Relaxed structures from a DFT study of atomic Cl adsorbed on GaAs(100)-(2×2), ending in As dimers with one H each

They can include metastable forms and reference structures, such as a clean host or a free molecule. Learned potentials proposed many of the starting structures, and made any amorphous part.

A slab (As40ClGa32H8, net moment 1 μB), relaxed in r2SCAN+rVV10 with the first 36 atoms held:
81
Lattice="11.2952 0 0 0 11.2952 0 0 0 31" pbc="T T F"
H 3.93 3.989 5
H 10.189 4.482 5
H 9.578 9.637 5
H 4.541 10.13 5
As 6.582 0.918 6.049
As 1.889 1.906 6.049
As 0.935 6.565 6.049
As 7.537 7.554 6.049
As 3.645 3.647 6.444
As 10.473 4.824 6.444
As 9.293 9.295 6.444
As 4.826 10.472 6.444
Ga 2.819 0.202 7.573
Ga 5.653 2.621 7.573
Ga 0.199 2.83 7.589
Ga 2.625 5.642 7.589
Ga 8.466 5.85 7.573
Ga 0.005 8.269 7.573
Ga 5.846 8.477 7.589
Ga 8.273 11.289 7.589
As 9.883 1.412 8.899
As 7.059 4.236 8.864
As 4.236 7.059 8.899
As 1.412 9.883 8.864
As 4.236 1.412 9.125
As 9.883 7.059 9.125
As 1.412 4.236 9.158
As 7.059 9.883 9.158
Ga 0 0 10.434
Ga 5.648 0 10.434
Ga 2.824 2.824 10.434
Ga 8.471 2.824 10.434
Ga 0 5.648 10.434
Ga 5.648 5.648 10.434
Ga 2.824 8.471 10.434
Ga 8.471 8.471 10.434
As 4.286 4.194 11.837
As 9.845 4.251 11.838
As 1.38 7.1 11.848
As 9.934 9.841 11.848
As 4.21 9.916 11.838
As 1.42 1.374 11.857
As 7.014 1.466 11.852
As 7.088 7.045 11.853
Ga 8.488 0.009 13.114
Ga 2.85 5.645 13.123
Ga 11.225 2.781 13.187
Ga 5.66 8.513 13.182
Ga 8.467 5.626 13.33
Ga 2.824 11.275 13.339
Ga 5.642 2.855 13.401
Ga 0.018 8.482 13.388
As 1.41 4.215 14.448
As 4.25 7.063 14.485
As 7.092 9.962 14.544
As 9.791 1.382 14.587
As 4.197 1.397 14.815
As 7.071 4.288 14.839
As 9.911 6.995 14.807
As 1.475 9.859 14.849
Ga 0.027 0.173 16.023
Ga 8.301 8.435 15.992
Ga 5.821 0.041 16.147
Ga 2.579 2.82 16.064
Ga 0.252 5.585 16.08
Ga 5.648 5.894 16.091
Ga 2.882 8.222 16.113
Ga 8.415 2.676 16.171
As 3.661 4.801 17.215
Cl 9.917 9.823 17.169
As 10.478 3.611 17.251
As 4.874 9.293 17.254
As 0.895 1.839 17.622
As 1.915 6.539 17.631
As 6.648 7.584 17.619
As 6.741 1.718 17.65
H 10.206 3.956 18.697
H 3.982 4.459 18.65
H 4.56 9.591 18.702
As 8.159 0.609 19.229
H 7.31 10.634 19.264

A slab (As40ClGa32H8, net moment 1 μB), relaxed in r2SCAN+rVV10 with the first 36 atoms held:
81
Lattice="11.2952 0 0 0 11.2952 0 0 0 31" pbc="T T F"
H 3.93 3.989 5
H 10.189 4.482 5
H 9.578 9.637 5
H 4.541 10.13 5
As 6.582 0.918 6.049
As 1.889 1.906 6.049
As 0.935 6.565 6.049
As 7.537 7.554 6.049
As 3.645 3.647 6.444
As 10.473 4.824 6.444
As 9.293 9.295 6.444
As 4.826 10.472 6.444
Ga 2.819 0.202 7.573
Ga 5.653 2.621 7.573
Ga 0.199 2.83 7.589
Ga 2.625 5.642 7.589
Ga 8.466 5.85 7.573
Ga 0.005 8.269 7.573
Ga 5.846 8.477 7.589
Ga 8.273 11.289 7.589
As 9.883 1.412 8.899
As 7.059 4.236 8.864
As 4.236 7.059 8.899
As 1.412 9.883 8.864
As 4.236 1.412 9.125
As 9.883 7.059 9.125
As 1.412 4.236 9.158
As 7.059 9.883 9.158
Ga 0 0 10.434
Ga 5.648 0 10.434
Ga 2.824 2.824 10.434
Ga 8.471 2.824 10.434
Ga 0 5.648 10.434
Ga 5.648 5.648 10.434
Ga 2.824 8.471 10.434
Ga 8.471 8.471 10.434
As 1.454 1.362 11.846
As 7.017 1.463 11.844
As 4.271 4.208 11.827
As 9.83 4.28 11.828
As 7.089 7.025 11.842
As 9.934 9.841 11.831
As 4.189 9.911 11.846
As 1.38 7.109 11.857
Ga 8.494 0.004 13.117
Ga 11.268 2.82 13.114
Ga 2.894 5.699 13.162
Ga 5.583 8.419 13.17
Ga 5.646 2.872 13.377
Ga 8.449 5.625 13.376
Ga -0.001 8.497 13.398
Ga 2.827 11.27 13.398
As 1.406 4.258 14.415
As 7.039 9.891 14.426
As 9.876 1.42 14.475
As 4.376 6.919 14.599
As 4.234 1.442 14.858
As 7.056 4.242 14.869
As 9.857 7.062 14.857
As 1.429 9.868 14.894
Ga 2.892 8.18 16.038
Ga 5.893 0.005 16.057
Ga 11.274 0.239 16.072
Ga 8.47 2.616 16.106
Ga 2.572 2.889 16.051
Ga 0.216 5.617 16.051
Ga 8.204 8.51 16.061
Ga 5.84 5.636 16.602
As 10.483 3.632 17.231
As 4.809 9.344 17.207
As 9.287 10.476 17.204
As 3.551 4.843 17.323
As 7.569 0.913 17.647
As 0.928 1.916 17.62
As 1.846 6.601 17.624
As 6.576 7.713 17.742
Cl 6.886 4.32 18.27
H 4.444 9.731 18.622
H 9.618 10.111 18.633
H 10.16 3.976 18.663
H 3.687 4.411 18.764

A slab (As40ClGa32H8, net moment 1 μB), relaxed in r2SCAN+rVV10 with the first 36 atoms held:
81
Lattice="11.2952 0 0 0 11.2952 0 0 0 31" pbc="T T F"
H 3.93 3.989 5
H 10.189 4.482 5
H 9.578 9.637 5
H 4.541 10.13 5
As 6.582 0.918 6.049
As 1.889 1.906 6.049
As 0.935 6.565 6.049
As 7.537 7.554 6.049
As 3.645 3.647 6.444
As 10.473 4.824 6.444
As 9.293 9.295 6.444
As 4.826 10.472 6.444
Ga 2.819 0.202 7.573
Ga 5.653 2.621 7.573
Ga 0.199 2.83 7.589
Ga 2.625 5.642 7.589
Ga 8.466 5.85 7.573
Ga 0.005 8.269 7.573
Ga 5.846 8.477 7.589
Ga 8.273 11.289 7.589
As 9.883 1.412 8.899
As 7.059 4.236 8.864
As 4.236 7.059 8.899
As 1.412 9.883 8.864
As 4.236 1.412 9.125
As 9.883 7.059 9.125
As 1.412 4.236 9.158
As 7.059 9.883 9.158
Ga 0 0 10.434
Ga 5.648 0 10.434
Ga 2.824 2.824 10.434
Ga 8.471 2.824 10.434
Ga 0 5.648 10.434
Ga 5.648 5.648 10.434
Ga 2.824 8.471 10.434
Ga 8.471 8.471 10.434
As 1.452 1.359 11.844
As 7.034 1.451 11.842
As 4.289 4.194 11.827
As 9.831 4.278 11.832
As 1.371 7.113 11.846
As 9.921 9.846 11.846
As 4.198 9.909 11.827
As 7.099 7.017 11.857
Ga 11.273 2.821 13.118
Ga 2.846 5.648 13.114
Ga 5.671 8.513 13.161
Ga 8.446 11.259 13.169
Ga 5.654 2.833 13.374
Ga 8.468 5.618 13.399
Ga 0.004 8.505 13.399
Ga 2.841 11.264 13.376
As 1.42 4.229 14.436
As 9.891 1.392 14.467
As 4.256 7.054 14.457
As 6.923 10.018 14.559
As 4.24 1.412 14.823
As 7.061 4.208 14.898
As 9.867 7.079 14.855
As 1.443 9.882 14.898
Ga 0.237 5.625 16.039
Ga 8.183 8.542 16.013
Ga 0.009 0.247 16.089
Ga 8.508 2.555 16.096
Ga 2.618 2.824 16.077
Ga 5.619 5.865 16.083
Ga 2.887 8.22 16.087
Ga 5.638 0.192 16.553
As 10.484 3.651 17.203
As 3.622 4.827 17.231
As 9.338 10.45 17.208
As 4.852 9.21 17.327
As 0.928 1.943 17.647
As 1.896 6.557 17.621
As 6.616 7.511 17.626
As 7.693 0.908 17.747
Cl 4.318 1.251 18.221
H 10.147 4.011 18.632
H 9.698 10.055 18.623
H 3.936 4.477 18.664
H 4.45 9.38 18.772

A slab (As40ClGa32H8, net moment 1 μB), relaxed in r2SCAN+rVV10 with the first 36 atoms held:
81
Lattice="11.2952 0 0 0 11.2952 0 0 0 31" pbc="T T F"
H 3.93 3.989 5
H 10.189 4.482 5
H 9.578 9.637 5
H 4.541 10.13 5
As 6.582 0.918 6.049
As 1.889 1.906 6.049
As 0.935 6.565 6.049
As 7.537 7.554 6.049
As 3.645 3.647 6.444
As 10.473 4.824 6.444
As 9.293 9.295 6.444
As 4.826 10.472 6.444
Ga 2.819 0.202 7.573
Ga 5.653 2.621 7.573
Ga 0.199 2.83 7.589
Ga 2.625 5.642 7.589
Ga 8.466 5.85 7.573
Ga 0.005 8.269 7.573
Ga 5.846 8.477 7.589
Ga 8.273 11.289 7.589
As 9.883 1.412 8.899
As 7.059 4.236 8.864
As 4.236 7.059 8.899
As 1.412 9.883 8.864
As 4.236 1.412 9.125
As 9.883 7.059 9.125
As 1.412 4.236 9.158
As 7.059 9.883 9.158
Ga 0 0 10.434
Ga 5.648 0 10.434
Ga 2.824 2.824 10.434
Ga 8.471 2.824 10.434
Ga 0 5.648 10.434
Ga 5.648 5.648 10.434
Ga 2.824 8.471 10.434
Ga 8.471 8.471 10.434
As 1.45 1.369 11.846
As 4.287 4.193 11.842
As 9.837 4.277 11.84
As 7.093 7.013 11.847
As 9.934 9.842 11.84
As 4.186 9.921 11.841
As 7.02 1.461 11.856
As 1.371 7.109 11.857
Ga 8.494 0.002 13.122
Ga 11.277 2.821 13.123
Ga 2.845 5.651 13.119
Ga 5.623 8.464 13.126
Ga 5.651 2.848 13.405
Ga 8.461 5.625 13.383
Ga 0.001 8.497 13.4
Ga 2.819 11.278 13.383
As 7.066 9.875 14.449
As 9.891 1.407 14.487
As 1.435 4.22 14.457
As 4.248 7.035 14.498
As 9.85 7.074 14.85
As 4.233 1.4 14.858
As 7.072 4.239 14.897
As 1.397 9.918 14.889
Ga 0.131 5.562 16.008
Ga 2.906 8.343 16.043
Ga 11.253 0.239 16.135
Ga 8.492 2.578 16.09
Ga 2.609 2.839 16.102
Ga 5.635 5.864 16.134
Ga 8.236 8.516 16.105
Ga 5.894 11.273 16.058
As 10.468 3.627 17.235
As 3.711 4.752 17.242
As 4.855 9.308 17.235
As 9.273 10.486 17.256
As 1.802 6.654 17.424
As 7.528 0.928 17.623
As 0.929 1.914 17.652
As 6.576 7.56 17.653
Cl 0.301 8.113 18.528
H 10.162 4.029 18.658
H 4.006 4.425 18.686
H 4.483 9.643 18.66
H 9.563 10.167 18.699

A slab (As40ClGa32H8, net moment 1 μB), relaxed in r2SCAN+rVV10 with the first 36 atoms held:
81
Lattice="11.2952 0 0 0 11.2952 0 0 0 31" pbc="T T F"
H 3.93 3.989 5
H 10.189 4.482 5
H 9.578 9.637 5
H 4.541 10.13 5
As 6.582 0.918 6.049
As 1.889 1.906 6.049
As 0.935 6.565 6.049
As 7.537 7.554 6.049
As 3.645 3.647 6.444
As 10.473 4.824 6.444
As 9.293 9.295 6.444
As 4.826 10.472 6.444
Ga 2.819 0.202 7.573
Ga 5.653 2.621 7.573
Ga 0.199 2.83 7.589
Ga 2.625 5.642 7.589
Ga 8.466 5.85 7.573
Ga 0.005 8.269 7.573
Ga 5.846 8.477 7.589
Ga 8.273 11.289 7.589
As 9.883 1.412 8.899
As 7.059 4.236 8.864
As 4.236 7.059 8.899
As 1.412 9.883 8.864
As 4.236 1.412 9.125
As 9.883 7.059 9.125
As 1.412 4.236 9.158
As 7.059 9.883 9.158
Ga 0 0 10.434
Ga 5.648 0 10.434
Ga 2.824 2.824 10.434
Ga 8.471 2.824 10.434
Ga 0 5.648 10.434
Ga 5.648 5.648 10.434
Ga 2.824 8.471 10.434
Ga 8.471 8.471 10.434
As 1.448 1.363 11.844
As 7.021 1.46 11.845
As 4.283 4.199 11.833
As 9.837 4.276 11.832
As 7.096 7.015 11.843
As 9.939 9.838 11.835
As 4.184 9.921 11.834
As 1.369 7.113 11.853
Ga 8.496 0.002 13.122
Ga 11.28 2.827 13.129
Ga 2.846 5.654 13.13
Ga 5.62 8.463 13.132
Ga 5.65 2.851 13.395
Ga 8.489 5.646 13.387
Ga -0.001 8.499 13.421
Ga 2.799 11.251 13.393
As 7.075 9.87 14.443
As 9.895 1.403 14.479
As 1.415 4.241 14.456
As 4.231 7.06 14.498
As 4.22 1.397 14.83
As 7.076 4.255 14.867
As 9.877 7.066 14.883
As 1.402 9.889 14.927
Ga 5.872 11.273 16.032
Ga 11.242 0.223 16.149
Ga 8.493 2.605 16.063
Ga 2.627 2.866 16.076
Ga 0.251 5.645 16.093
Ga 5.616 5.851 16.107
Ga 2.822 8.219 16.129
Ga 8.259 8.523 16.124
As 10.49 3.643 17.228
As 3.682 4.787 17.237
As 4.841 9.287 17.227
As 9.205 10.555 17.298
As 7.462 0.997 17.6
As 0.932 1.928 17.643
As 6.565 7.559 17.648
As 1.837 6.608 17.704
Cl 11.243 8.396 17.995
H 4.094 4.341 18.62
H 10.151 3.983 18.661
H 4.532 9.657 18.659
H 9.447 10.292 18.756

A slab (As40ClGa32H8, net moment 1 μB), relaxed in r2SCAN+rVV10 with the first 36 atoms held:
81
Lattice="11.2952 0 0 0 11.2952 0 0 0 31" pbc="T T F"
H 3.93 3.989 5
H 10.189 4.482 5
H 9.578 9.637 5
H 4.541 10.13 5
As 6.582 0.918 6.049
As 1.889 1.906 6.049
As 0.935 6.565 6.049
As 7.537 7.554 6.049
As 3.645 3.647 6.444
As 10.473 4.824 6.444
As 9.293 9.295 6.444
As 4.826 10.472 6.444
Ga 2.819 0.202 7.573
Ga 5.653 2.621 7.573
Ga 0.199 2.83 7.589
Ga 2.625 5.642 7.589
Ga 8.466 5.85 7.573
Ga 0.005 8.269 7.573
Ga 5.846 8.477 7.589
Ga 8.273 11.289 7.589
As 9.883 1.412 8.899
As 7.059 4.236 8.864
As 4.236 7.059 8.899
As 1.412 9.883 8.864
As 4.236 1.412 9.125
As 9.883 7.059 9.125
As 1.412 4.236 9.158
As 7.059 9.883 9.158
Ga 0 0 10.434
Ga 5.648 0 10.434
Ga 2.824 2.824 10.434
Ga 8.471 2.824 10.434
Ga 0 5.648 10.434
Ga 5.648 5.648 10.434
Ga 2.824 8.471 10.434
Ga 8.471 8.471 10.434
As 4.287 4.193 11.838
As 9.832 4.278 11.841
As 9.937 9.839 11.839
As 4.184 9.926 11.84
As 1.455 1.361 11.852
As 7.015 1.465 11.851
As 7.103 7.007 11.853
As 1.37 7.111 11.852
Ga 8.489 0.003 13.106
Ga 11.278 2.823 13.114
Ga 2.849 5.657 13.112
Ga 5.625 8.464 13.112
Ga 5.652 2.854 13.403
Ga 8.469 5.619 13.406
Ga 0 8.492 13.405
Ga 2.822 11.27 13.403
As 1.421 4.235 14.436
As 7.062 9.879 14.434
As 9.893 1.403 14.469
As 4.246 7.051 14.481
As 4.24 1.414 14.866
As 7.062 4.235 14.916
As 9.884 7.053 14.875
As 1.415 9.877 14.905
Ga 11.247 0.211 16.1
Ga 8.495 2.569 16.099
Ga 2.609 2.877 16.071
Ga 0.232 5.598 16.084
Ga 5.628 5.89 16.121
Ga 2.858 8.224 16.093
Ga 8.223 8.494 16.067
Ga 5.885 11.258 16.058
As 10.488 3.626 17.207
As 3.649 4.832 17.234
As 4.822 9.306 17.204
As 9.278 10.456 17.217
As 7.542 0.895 17.623
As 0.903 1.936 17.579
As 1.899 6.558 17.625
As 6.561 7.58 17.644
H 4.501 9.666 18.637
H 3.957 4.475 18.669
H 9.603 10.114 18.652
H 8.558 4.002 18.783
Cl 7.39 4.397 19.198

A slab (As40Ga32H8), relaxed in r2SCAN+rVV10 with the first 36 atoms held:
80
Lattice="11.2952 0 0 0 11.2952 0 0 0 31" pbc="T T F"
H 3.93 3.989 5
H 10.189 4.482 5
H 9.578 9.637 5
H 4.541 10.13 5
As 6.582 0.918 6.049
As 1.889 1.906 6.049
As 0.935 6.565 6.049
As 7.537 7.554 6.049
As 3.645 3.647 6.444
As 10.473 4.824 6.444
As 9.293 9.295 6.444
As 4.826 10.472 6.444
Ga 2.819 0.202 7.573
Ga 5.653 2.621 7.573
Ga 0.199 2.83 7.589
Ga 2.625 5.642 7.589
Ga 8.466 5.85 7.573
Ga 0.005 8.269 7.573
Ga 5.846 8.477 7.589
Ga 8.273 11.289 7.589
As 9.883 1.412 8.899
As 7.059 4.236 8.864
As 4.236 7.059 8.899
As 1.412 9.883 8.864
As 4.236 1.412 9.125
As 9.883 7.059 9.125
As 1.412 4.236 9.158
As 7.059 9.883 9.158
Ga 0 0 10.434
Ga 5.648 0 10.434
Ga 2.824 2.824 10.434
Ga 8.471 2.824 10.434
Ga 0 5.648 10.434
Ga 5.648 5.648 10.434
Ga 2.824 8.471 10.434
Ga 8.471 8.471 10.434
As 4.292 4.188 11.84
As 9.826 4.287 11.832
As 9.934 9.841 11.842
As 4.175 9.932 11.832
As 1.453 1.365 11.852
As 7.026 1.454 11.862
As 7.098 7.01 11.852
As 1.37 7.11 11.855
Ga 11.276 2.839 13.098
Ga 2.848 5.648 13.11
Ga 5.606 8.465 13.098
Ga 8.501 11.292 13.137
Ga 5.655 2.843 13.406
Ga 8.463 5.619 13.403
Ga 0 8.5 13.404
Ga 2.824 11.275 13.403
As 1.416 4.237 14.437
As 7.04 9.855 14.437
As 9.911 1.433 14.476
As 4.234 7.056 14.475
As 4.247 1.402 14.876
As 7.069 4.224 14.914
As 9.884 7.052 14.871
As 1.419 9.883 14.91
H 9.298 10.443 15.78
Ga 0.032 0.289 16.103
Ga 8.517 2.563 16.116
Ga 2.598 2.863 16.063
Ga 0.243 5.61 16.071
Ga 5.609 5.873 16.093
Ga 2.856 8.226 16.101
Ga 8.181 8.434 16.071
Ga 5.906 11.245 16.084
As 10.491 3.649 17.229
As 3.635 4.827 17.218
As 4.828 9.282 17.229
As 9.351 10.408 17.317
As 7.578 0.875 17.634
As 1.895 6.558 17.63
As 0.958 1.944 17.652
As 6.541 7.53 17.653
H 10.177 4.003 18.665
H 3.96 4.474 18.651
H 4.503 9.627 18.665
